Relaxed crystal structures

Ge2BAs (I-42d), relaxed in r2SCAN:
{"group": "I-42d", "cell": {"a": 5.253, "c": 10.383}, "sites": [["Ge", "8d", 0.1887, 0.25, 0.125], ["B", "4a", 0, 0, 0], ["As", "4b", 0, 0, 0.5]]}

Ge2BP (I-42d), relaxed in r2SCAN:
{"group": "I-42d", "cell": {"a": 5.133, "c": 10.196}, "sites": [["Ge", "8d", 0.2018, 0.25, 0.125], ["B", "4a", 0, 0, 0], ["P", "4b", 0, 0, 0.5]]}

Si2BSb (I-42d), relaxed in r2SCAN:
{"group": "I-42d", "cell": {"a": 5.339, "c": 10.373}, "sites": [["Si", "8d", 0.1627, 0.25, 0.125], ["B", "4a", 0, 0, 0], ["Sb", "4b", 0, 0, 0.5]]}

Ge2BSb (I-42d), relaxed in r2SCAN:
{"group": "I-42d", "cell": {"a": 5.494, "c": 10.682}, "sites": [["Ge", "8d", 0.165, 0.25, 0.125], ["B", "4a", 0, 0, 0], ["Sb", "4b", 0, 0, 0.5]]}
